Relaxed structures: I4/mcm Fe2B(001) on Pm-3n V3Sn(100)

1 cell of Fe2B(001) on 1 of V3Sn(100), with [100] along [010]; the film is strained by −3.0% and −3.0% in the plane and +3.3% along its normal. The learned potential PET-MAD placed the film on the substrate, for up to three pairs of terminations. DFT then relaxed up to 6 Å on each side of the interface, with the rest of the substrate held and the rest of the film rigid, and the same atoms of each slab alone.

The interface (12 B, 24 Fe, 5 Sn and 15 V atoms), relaxed in r2SCAN+rVV10:
56
Lattice="4.9276 0 0 0 4.9276 0 0 0 38.4" pbc="T T F"
Sn 2.459 2.446 7.338
V 0.949 4.91 7.553
V 3.971 4.912 7.553
V 4.924 2.452 8.67
V 2.459 1.254 9.913
V 2.459 3.655 9.903
Sn 4.925 4.913 10.039
V 4.927 2.45 11.149
V 1.232 0 12.412
V 3.696 0 12.412
Sn 2.464 2.464 12.412
V 4.924 2.405 13.657
V 2.496 1.193 14.79
V 2.478 3.662 14.801
Sn 0.026 4.887 14.95
V 4.819 2.426 15.979
Sn 2.31 2.445 17.19
V 3.746 4.722 17.635
V 1.178 4.904 17.66
V 4.726 2.087 18.236
B 2.869 1.219 19.154
B 0.305 3.825 19.312
Fe 4.477 0.499 20.215
Fe 1.262 2.142 20.167
Fe 3.617 2.936 20.243
Fe 2.014 4.606 20.169
B 0.38 3.755 21.222
B 2.852 1.276 21.314
Fe 1.211 0.445 22.36
Fe 4.515 2.113 22.36
Fe 2.019 2.936 22.355
Fe 3.688 4.565 22.359
B 2.853 1.287 23.427
B 0.39 3.75 23.476
Fe 4.496 0.464 24.522
Fe 1.214 2.11 24.522
Fe 3.678 2.927 24.522
Fe 2.032 4.573 24.522
B 2.855 1.287 25.614
B 0.391 3.75 25.614
Fe 1.214 0.464 26.705
Fe 4.496 2.11 26.705
Fe 2.032 2.927 26.705
Fe 3.678 4.573 26.705
B 2.855 1.287 27.797
B 0.391 3.75 27.797
Fe 4.496 0.464 28.888
Fe 1.214 2.11 28.888
Fe 3.678 2.927 28.888
Fe 2.032 4.573 28.888
B 2.855 1.287 29.98
B 0.391 3.75 29.98
Fe 1.214 0.464 31.071
Fe 4.496 2.11 31.071
Fe 2.032 2.927 31.071
Fe 3.678 4.573 31.071

The strained slab of I4/mcm Fe2B(001) alone (12 B and 24 Fe atoms), relaxed in r2SCAN+rVV10:
36
Lattice="4.9276 0 0 0 4.9276 0 0 0 25.6" pbc="T T F"
B 2.857 1.256 7.16
B 0.394 3.72 7.16
Fe 4.49 0.426 7.891
Fe 1.224 2.087 7.891
Fe 3.688 2.89 7.891
Fe 2.027 4.551 7.891
B 2.857 1.257 9.039
B 0.393 3.72 9.039
Fe 1.216 0.434 10.083
Fe 4.498 2.079 10.083
Fe 2.034 2.897 10.083
Fe 3.68 4.543 10.083
B 2.857 1.256 11.172
B 0.393 3.72 11.172
Fe 4.498 0.433 12.254
Fe 1.216 2.079 12.254
Fe 3.68 2.897 12.254
Fe 2.034 4.543 12.254
B 2.857 1.256 13.346
B 0.393 3.72 13.346
Fe 1.216 0.433 14.437
Fe 4.498 2.079 14.437
Fe 2.034 2.897 14.437
Fe 3.68 4.543 14.437
B 2.857 1.256 15.529
B 0.393 3.72 15.529
Fe 4.498 0.433 16.62
Fe 1.216 2.079 16.62
Fe 3.68 2.897 16.62
Fe 2.034 4.543 16.62
B 2.857 1.256 17.712
B 0.393 3.72 17.712
Fe 1.216 0.433 18.803
Fe 4.498 2.079 18.803
Fe 2.034 2.897 18.803
Fe 3.68 4.543 18.803

The interface (12 B, 24 Fe, 5 Sn and 15 V atoms), relaxed in r2SCAN+rVV10:
56
Lattice="4.9276 0 0 0 4.9276 0 0 0 38.4" pbc="T T F"
Sn 2.459 2.446 6.889
V 0.949 4.91 7.103
V 3.971 4.912 7.103
V 4.924 2.452 8.22
V 2.459 1.254 9.463
V 2.459 3.655 9.454
Sn 4.925 4.913 9.589
V 4.927 2.45 10.699
V 1.232 0 11.962
V 3.696 0 11.962
Sn 2.464 2.464 11.962
V 4.915 2.465 13.213
V 2.456 1.26 14.417
V 2.471 3.691 14.414
Sn 0.007 4.926 14.444
V 4.825 2.459 15.657
V 3.643 0.014 16.886
Sn 2.364 2.491 16.899
V 1.083 0.046 17.033
V 4.843 2.705 18.066
B 2.558 0.5 18.681
Fe 1.735 3.742 19.436
Fe 4.233 4.591 19.462
Fe 0.95 1.263 19.562
Fe 3.35 2.107 19.636
B 0.124 2.925 20.532
B 2.586 0.415 20.603
Fe 4.243 1.262 21.696
Fe 1.75 2.093 21.688
Fe 3.424 3.73 21.666
Fe 0.945 4.523 21.672
B 2.58 0.442 22.744
B 0.115 2.908 22.789
Fe 0.942 1.261 23.846
Fe 3.396 2.081 23.843
Fe 1.756 3.737 23.845
Fe 4.212 4.546 23.845
B 2.579 0.442 24.921
B 0.115 2.905 24.921
Fe 4.22 1.264 26.012
Fe 1.756 2.082 26.012
Fe 3.402 3.728 26.012
Fe 0.938 4.546 26.012
B 2.579 0.442 27.104
B 0.115 2.905 27.104
Fe 0.938 1.264 28.195
Fe 3.402 2.082 28.195
Fe 1.756 3.728 28.195
Fe 4.22 4.546 28.195
B 2.579 0.442 29.287
B 0.115 2.905 29.287
Fe 4.22 1.264 30.378
Fe 1.756 2.082 30.378
Fe 3.402 3.728 30.378
Fe 0.938 4.546 30.378
B 0.115 2.905 31.47

The strained slab of I4/mcm Fe2B(001) alone (12 B and 24 Fe atoms), relaxed in r2SCAN+rVV10:
36
Lattice="4.9276 0 0 0 4.9276 0 0 0 26.88" pbc="T T F"
B 2.563 0.454 7.254
Fe 0.916 1.349 7.999
Fe 3.457 2.1 7.999
Fe 1.668 3.735 7.999
Fe 4.209 4.487 7.999
B 2.563 0.454 9.073
B 0.099 2.918 9.208
Fe 4.185 1.26 10.189
Fe 1.757 2.076 10.189
Fe 3.369 3.76 10.189
Fe 0.941 4.575 10.189
B 0.099 2.918 11.205
B 2.563 0.454 11.329
Fe 0.915 1.288 12.356
Fe 3.396 2.102 12.356
Fe 1.729 3.734 12.356
Fe 4.211 4.548 12.356
B 2.563 0.454 13.44
B 0.099 2.918 13.44
Fe 4.203 1.277 14.531
Fe 1.74 2.095 14.531
Fe 3.386 3.741 14.531
Fe 0.922 4.559 14.531
B 2.563 0.454 15.623
B 0.099 2.918 15.623
Fe 0.922 1.277 16.715
Fe 3.386 2.095 16.715
Fe 1.74 3.741 16.715
Fe 4.203 4.559 16.715
B 2.563 0.454 17.806
B 0.099 2.918 17.806
Fe 4.203 1.277 18.898
Fe 1.74 2.095 18.898
Fe 3.386 3.741 18.898
Fe 0.922 4.559 18.898
B 0.099 2.918 19.989

The interface (12 B, 24 Fe, 5 Sn and 15 V atoms), relaxed in r2SCAN+rVV10:
56
Lattice="4.9276 0 0 0 4.9276 0 0 0 38.4" pbc="T T F"
V 4.902 2.463 7.172
Sn 0.005 4.926 8.098
V 2.467 1.407 8.248
V 2.467 3.518 8.239
V 0.009 2.462 9.362
V 1.228 0.002 10.682
V 3.714 0.003 10.678
Sn 2.473 2.466 10.728
V 0.009 2.465 11.926
Sn 0 0 13.139
V 2.464 1.232 13.139
V 2.464 3.696 13.139
V 0.028 2.461 14.398
Sn 2.493 2.438 15.573
V 1.278 4.907 15.572
V 3.711 4.907 15.59
V 0.021 2.479 16.955
Sn 0.082 0.042 17.976
V 2.582 1.218 18.013
V 2.387 3.626 17.982
B 1.001 2.22 19.136
B 3.306 4.645 19.577
Fe 1.679 0.549 20.339
Fe 4.273 1.369 20.268
Fe 0.093 3.695 20.286
Fe 2.53 2.936 20.376
B 3.377 4.622 21.356
B 0.923 2.15 21.537
Fe 0.074 0.487 22.486
Fe 2.587 1.306 22.506
Fe 4.192 2.992 22.498
Fe 1.758 3.811 22.515
B 0.923 2.141 23.546
B 3.39 4.608 23.638
Fe 1.748 0.502 24.664
Fe 4.212 1.319 24.664
Fe 2.566 2.966 24.664
Fe 0.102 3.783 24.664
B 0.925 2.143 25.756
B 3.389 4.606 25.756
Fe 0.102 0.502 26.848
Fe 2.566 1.319 26.848
Fe 4.212 2.966 26.848
Fe 1.748 3.783 26.848
B 0.925 2.143 27.939
B 3.389 4.606 27.939
Fe 1.748 0.502 29.03
Fe 4.212 1.319 29.03
Fe 2.566 2.966 29.03
Fe 0.102 3.783 29.03
B 0.925 2.143 30.122
B 3.389 4.606 30.122
Fe 0.102 0.502 31.213
Fe 2.566 1.319 31.213
Fe 4.212 2.966 31.213
Fe 1.748 3.783 31.213
